Crystal record: Ca2LaSiP (P4mm)

Ca2LaSiP was modelled from Ca2LaCP (P4mm; itself a randomly generated crystal) by replacing C by Si.

How was it computed?
VASP relaxed the cell in r2SCAN, with PBE PAW potentials (Si, P, Ca_sv, La), a 520 eV cutoff, Gaussian smearing of 0.1 eV. A copy was also relaxed with PBEsol (Quantum ESPRESSO), the machine-learned potential SevenNet-0 and LAK (VASP).

Computing times, on virtual CPUs of a shared Intel Xeon server
Method | k-points | One run
r2SCAN (VASP) | 8×8×6 | not given
r2SCAN (GPAW) | 8×8×6 | 2.7 min on 6 CPUs
PBEsol (Quantum ESPRESSO) | 8×8×6 | not given
LAK (VASP) | 8×8×6 | not given
SevenNet-0 | n/a | under 1 s on 1 CPU
One run is the wall time to compute the 5-atom cell from scratch, at fixed geometry with those k-points, plus any analysis of its bands, orbitals and charges, which differs between methods.

A machine-learned potential finds that this structure, once disturbed, distorts and gains at least 417 meV per atom. The formation energy's elemental references include orthorhombic P. The density of states is a broadened average over interpolated bands, and can be 20% or more from the value at the Fermi level itself.

Where are the atoms?
The crystal is tetragonal (P4mm). Its primitive cell in extended XYZ format, in Å:
5
Lattice="-4.8626 0 0 0 -4.8626 0 0 0 6.9969" pbc="T T T"
Si -2.431 -2.431 4.239
P 0 0 1.063
Ca -2.431 0 2.86
Ca 0 -2.431 2.86
La -2.431 -2.431 6.926

What is known of its stability?
At 0 K, SevenNet-0 finds it unstable, with imaginary vibration in a supercell of 40 atoms (down to 49i cm⁻¹).

What does the calculation predict?
Property | r2SCAN | PBEsol | SevenNet-0 | LAK
Band gap (eV) | 0.16 | 0.00 | n/a | 0.28
Formation energy (eV/atom) | −0.505 | −0.355 | −0.336 | −0.489
Volume per atom (Å³) | 33.09 | 31.45 | 32.68 | 33.49
Bulk modulus (GPa) | n/a | n/a | 35 | n/a
Density of states at E_F (states/eV per atom) | n/a | 0.17 | n/a | n/a

PBEsol+D3(BJ) in the program GPAW disagrees on the density of states at E_F, giving 0.36 states/eV per atom.